Relaxed structures from a DFT study of an adlayer of Cp on Ru(10-15)

They can include metastable forms and reference structures, such as a clean host or a free molecule. Learned potentials proposed many of the starting structures, and made any amorphous part.

A slab (C40H40Ru100), relaxed in rev-vdW-DF2 with the first 50 atoms held:
180
Lattice="14.2115 0 0 -6.4626 11.9131 0 0 0 25" pbc="T T F"
Ru 7.378 0.919 6
Ru 6.086 3.301 6
Ru 4.793 5.684 6
Ru 3.501 8.067 6
Ru 2.208 10.449 6
Ru 0.273 0.148 6.134
Ru -1.02 2.53 6.134
Ru -2.312 4.913 6.134
Ru -3.605 7.296 6.134
Ru -4.897 9.678 6.134
Ru 4.793 1.058 6.803
Ru 3.501 3.441 6.803
Ru 2.208 5.824 6.803
Ru 0.916 8.206 6.803
Ru -0.377 10.589 6.803
Ru 11.899 0.287 6.937
Ru 10.607 2.67 6.937
Ru 9.314 5.053 6.937
Ru 8.022 7.435 6.937
Ru 6.729 9.818 6.937
Ru 2.208 1.198 7.607
Ru 0.916 3.581 7.607
Ru -0.377 5.963 7.607
Ru -1.669 8.346 7.607
Ru -2.962 10.729 7.607
Ru 9.314 0.427 7.741
Ru 8.022 2.81 7.741
Ru 6.729 5.192 7.741
Ru 5.437 7.575 7.741
Ru 4.144 9.957 7.741
Ru -0.377 1.338 8.411
Ru -1.669 3.72 8.411
Ru -2.962 6.103 8.411
Ru -4.254 8.485 8.411
Ru -5.547 10.868 8.411
Ru 6.729 0.567 8.544
Ru 5.437 2.949 8.544
Ru 4.144 5.332 8.544
Ru 2.852 7.714 8.544
Ru 1.559 10.097 8.544
Ru 11.25 1.477 9.214
Ru 9.957 3.86 9.214
Ru 8.665 6.242 9.214
Ru 7.372 8.625 9.214
Ru 6.08 11.008 9.214
Ru 4.144 0.706 9.348
Ru 2.852 3.089 9.348
Ru 1.559 5.471 9.348
Ru 0.267 7.854 9.348
Ru -1.026 10.237 9.348
Ru 8.669 1.613 10.026
Ru 7.368 3.998 10.032
Ru 6.078 6.385 10.004
Ru 4.778 8.762 10.014
Ru 3.49 11.15 10.007
Ru 1.567 0.856 10.124
Ru 0.265 3.232 10.122
Ru -1.02 5.618 10.13
Ru -2.315 7.998 10.115
Ru -3.603 10.383 10.12
Ru 6.088 1.757 10.791
Ru 4.776 4.118 10.781
Ru 3.485 6.52 10.767
Ru 2.202 8.887 10.793
Ru 0.907 11.288 10.762
Ru 13.16 0.973 10.93
Ru 11.843 3.363 10.931
Ru 9.305 8.128 10.947
Ru 8.019 10.511 10.939
Ru 10.578 5.738 10.953
Ru 3.48 1.891 11.618
Ru 2.194 4.262 11.597
Ru 0.903 6.636 11.611
Ru -0.386 9.033 11.583
Ru -1.697 11.402 11.628
Ru 9.299 3.525 11.729
Ru 5.431 10.641 11.698
Ru 10.54 1.083 11.8
Ru 7.988 5.869 11.771
Ru 6.699 8.285 11.76
Ru -4.269 11.583 12.303
Ru 0.891 1.989 12.407
Ru -0.457 4.403 12.352
Ru -1.674 6.799 12.354
Ru -2.961 9.202 12.382
Ru 6.628 3.59 12.478
Ru 5.31 5.924 12.536
Ru 4.091 8.342 12.484
Ru 2.78 10.693 12.547
Ru 7.918 1.194 12.576
Ru 12.528 2.156 13.139
Ru 10.024 6.973 13.145
Ru 7.39 11.662 13.104
Ru 11.179 4.594 13.204
Ru 8.783 9.462 13.167
Ru 5.353 1.38 13.292
Ru 4.107 3.73 13.319
Ru 2.782 6.199 13.279
Ru 1.525 8.455 13.283
Ru 0.221 10.898 13.256
C 7.888 6.573 13.829
C 7.301 7.939 13.778
C 10.608 0.965 13.951
C 5.887 7.859 14.139
C 1.465 3.201 14.178
C 0.608 4.388 14.223
C 9.303 1.593 14.25
C 6.784 5.698 14.254
C -2.395 8.049 14.35
C 3.969 11.435 14.254
H 0.976 5.394 14.443
C -1.056 7.448 14.372
H 9.246 2.643 14.506
H 2.533 3.245 14.451
H 8.778 6.411 14.546
H 7.786 8.666 14.517
C -2.256 9.493 14.5
H 4.818 10.807 14.519
H 11.467 1.43 14.551
C 5.636 6.503 14.575
H 5.4 8.73 14.583
C 8.383 0.594 14.714
C 0.723 2.076 14.651
C -0.672 3.955 14.695
H 6.972 4.734 14.722
C -0.099 8.529 14.69
C 2.627 11.209 14.711
C -0.846 9.79 14.775
H -0.878 6.493 14.859
H -3.22 7.504 14.895
H -3.025 10.112 14.95
C -0.639 2.53 14.99
H 1.216 1.242 15.141
H -4.536 11.347 15.108
C 5.742 2.496 15.239
H 6.802 2.744 15.217
H -1.37 4.628 15.171
H 3.203 5.779 15.345
H 4.906 6.277 15.343
C -5.373 10.674 15.293
H 13.574 0.243 15.357
H 7.608 0.814 15.444
H 2.347 10.383 15.366
C 7.454 11.121 15.412
C 4.707 3.492 15.532
H 11.09 3.554 15.471
C 10.584 4.528 15.538
H 0.609 8.326 15.512
C 5.236 1.212 15.615
H 8.452 3.773 15.649
H 3.892 8.451 15.625
H -0.636 10.431 15.645
C 2.557 6.618 15.677
H 5.836 0.335 15.826
H -1.159 2.15 15.877
H 4.978 4.496 15.857
C 9.187 4.509 15.954
C 3.035 7.939 16.047
C 8.952 9.478 16.078
C 3.936 1.414 16.205
C 3.657 2.765 16.219
H -4.35 8.904 16.236
C 6.789 10.191 16.257
C -3.032 5.59 16.358
H -1.981 5.864 16.412
H 3.311 0.623 16.619
C 1.491 6.31 16.593
H 5.748 10.264 16.575
H 2.772 3.229 16.654
H 0.953 5.367 16.652
C 7.697 9.204 16.661
C 8.953 5.516 16.864
C 10.195 6.191 17.114
C 2.26 8.407 17.102
H 7.995 5.746 17.33
H 7.469 8.344 17.29
C 1.307 7.399 17.441
H 2.361 9.375 17.592
H 10.343 7.018 17.807
H 0.573 7.462 18.243

A slab (C40H40Ru100), relaxed in rev-vdW-DF2 with the first 50 atoms held:
180
Lattice="14.2115 0 0 -6.4626 11.9131 0 0 0 25" pbc="T T F"
Ru 7.378 0.919 6
Ru 6.086 3.301 6
Ru 4.793 5.684 6
Ru 3.501 8.067 6
Ru 2.208 10.449 6
Ru 0.273 0.148 6.134
Ru -1.02 2.53 6.134
Ru -2.312 4.913 6.134
Ru -3.605 7.296 6.134
Ru -4.897 9.678 6.134
Ru 4.793 1.058 6.803
Ru 3.501 3.441 6.803
Ru 2.208 5.824 6.803
Ru 0.916 8.206 6.803
Ru -0.377 10.589 6.803
Ru 11.899 0.287 6.937
Ru 10.607 2.67 6.937
Ru 9.314 5.053 6.937
Ru 8.022 7.435 6.937
Ru 6.729 9.818 6.937
Ru 2.208 1.198 7.607
Ru 0.916 3.581 7.607
Ru -0.377 5.963 7.607
Ru -1.669 8.346 7.607
Ru -2.962 10.729 7.607
Ru 9.314 0.427 7.741
Ru 8.022 2.81 7.741
Ru 6.729 5.192 7.741
Ru 5.437 7.575 7.741
Ru 4.144 9.957 7.741
Ru -0.377 1.338 8.411
Ru -1.669 3.72 8.411
Ru -2.962 6.103 8.411
Ru -4.254 8.485 8.411
Ru -5.547 10.868 8.411
Ru 6.729 0.567 8.544
Ru 5.437 2.949 8.544
Ru 4.144 5.332 8.544
Ru 2.852 7.714 8.544
Ru 1.559 10.097 8.544
Ru 11.25 1.477 9.214
Ru 9.957 3.86 9.214
Ru 8.665 6.242 9.214
Ru 7.372 8.625 9.214
Ru 6.08 11.008 9.214
Ru 4.144 0.706 9.348
Ru 2.852 3.089 9.348
Ru 1.559 5.471 9.348
Ru 0.267 7.854 9.348
Ru -1.026 10.237 9.348
Ru 8.669 1.612 10.012
Ru 7.362 3.99 10.028
Ru 6.079 6.377 10.002
Ru 4.786 8.765 10.014
Ru 3.49 11.148 10.016
Ru 1.563 0.851 10.139
Ru 0.272 3.229 10.128
Ru -1.014 5.617 10.123
Ru -2.314 8.002 10.116
Ru -3.606 10.384 10.123
Ru 6.076 1.761 10.788
Ru 4.771 4.121 10.775
Ru 3.487 6.529 10.762
Ru 2.202 8.899 10.803
Ru 0.906 11.292 10.764
Ru 13.165 0.968 10.934
Ru 11.844 3.367 10.929
Ru 10.582 5.736 10.945
Ru 9.305 8.128 10.946
Ru 8.009 10.503 10.942
Ru 3.475 1.899 11.63
Ru 2.204 4.255 11.606
Ru 0.891 6.653 11.611
Ru -0.381 9.039 11.589
Ru -1.704 11.417 11.626
Ru 9.308 3.519 11.713
Ru 5.428 10.628 11.708
Ru 10.54 1.078 11.788
Ru 7.998 5.85 11.755
Ru 6.698 8.26 11.764
Ru -0.464 4.42 12.34
Ru -1.666 6.797 12.343
Ru -4.299 11.556 12.322
Ru 0.873 2.01 12.427
Ru -2.961 9.212 12.385
Ru 6.621 3.618 12.492
Ru 5.28 5.968 12.537
Ru 4.083 8.364 12.462
Ru 7.911 1.228 12.555
Ru 2.76 10.721 12.569
Ru 12.513 2.16 13.122
Ru 10.051 6.991 13.128
Ru 7.374 11.651 13.134
Ru 11.193 4.597 13.188
Ru 8.732 9.403 13.184
Ru 5.358 1.385 13.296
Ru 4.095 3.707 13.339
Ru 2.77 6.201 13.254
Ru 1.524 8.468 13.32
Ru 0.206 10.914 13.252
C 8.046 6.503 13.807
C 7.188 7.721 13.791
C 10.622 1.008 13.935
C 7.167 5.363 14.106
C 9.361 1.731 14.186
C 1.324 3.36 14.232
C 0.454 4.53 14.274
C 5.877 7.31 14.296
C -2.429 8.109 14.347
C 3.888 11.502 14.286
H 9.361 2.799 14.382
C -1.132 7.423 14.373
H 7.532 8.594 14.422
H 11.498 1.425 14.541
H 2.392 3.45 14.469
H 7.618 4.461 14.535
H 0.816 5.536 14.498
C -2.195 9.544 14.485
C 5.915 5.907 14.592
H 8.913 6.484 14.582
H 4.692 10.836 14.597
C 8.379 0.822 14.683
C 0.596 2.217 14.67
C -0.834 4.068 14.701
C -0.11 8.428 14.718
C 2.524 11.39 14.724
H 5.209 8.008 14.799
C -0.77 9.741 14.779
H -1.044 6.471 14.889
H -3.278 7.629 14.903
H -2.923 10.243 14.886
C -0.773 2.644 14.995
H -4.62 11.607 14.994
H 3.685 6.268 15.081
C -5.45 10.912 15.135
H 1.086 1.383 15.155
H -1.559 4.722 15.175
C 5.524 2.518 15.324
H 3.67 8.982 15.258
H 7.626 1.132 15.399
H 6.505 2.987 15.354
H 5.332 5.419 15.363
C 2.83 6.88 15.448
H 2.173 10.612 15.399
C 7.38 11.301 15.397
H 13.519 0.408 15.581
C 5.29 1.121 15.569
C 4.295 3.238 15.643
H 11.07 3.57 15.625
H 0.531 8.161 15.571
H -0.526 10.382 15.641
C 8.946 9.6 15.683
H 6.056 0.387 15.791
C 10.434 4.444 15.776
C 2.994 8.294 15.76
H 12.911 2.256 15.873
H -4.308 9.116 15.851
C 3.957 0.998 16.104
H 8.488 3.367 16.144
H 4.273 4.248 16.056
C 3.391 2.249 16.19
C 6.794 10.229 16.161
C 9.083 4.272 16.254
H -2.308 6.091 16.332
H 3.511 0.065 16.448
C 10.894 5.687 16.366
C 7.733 9.235 16.36
C 2.019 6.331 16.499
H 2.418 2.479 16.62
H 1.734 5.285 16.6
H 5.776 10.227 16.553
H 7.577 8.294 16.888
C 2.289 8.565 16.932
C 8.725 5.379 17.012
C 9.847 6.263 17.073
C 1.675 7.358 17.374
H 2.216 9.53 17.431
H 7.763 5.534 17.501
H 9.886 7.209 17.611
H 1.053 7.254 18.263
